Relaxed point defects in GeCuRh2 (Fm-3m)

Each is one defect in a periodic cell, named by the atoms that it adds and removes. Nearby atoms may have rearranged, and its site needn't be the most stable one. Unless it was free, the lattice is the bulk crystal's, which may come from another functional.

One interstitial H atom (Cu4Ge4HRh8), relaxed in r2SCAN with the lattice free:
17
Lattice="-0.0658 0 -5.9588 5.9739 0 0.0658 0 -5.9843 0" pbc="T T T"
Cu 2.896 -5.964 -5.86
Cu -0.029 -2.972 -5.934
Ge 2.933 -2.972 -5.886
Ge 0.107 -5.964 -5.832
Rh 4.477 -4.484 -4.412
Rh 1.482 -4.432 -4.396
Rh 1.483 -1.513 -4.396
Rh 4.477 -1.461 -4.412
Ge 2.952 -5.964 -2.975
Ge 0.005 -2.972 -2.964
Cu -0.018 -5.964 -2.941
Cu 2.983 -2.972 -2.932
Rh 1.495 -4.482 -1.446
Rh 4.467 -4.399 -1.437
Rh 1.495 -1.462 -1.446
Rh 4.467 -1.546 -1.437
H 4.345 -5.964 -0.881
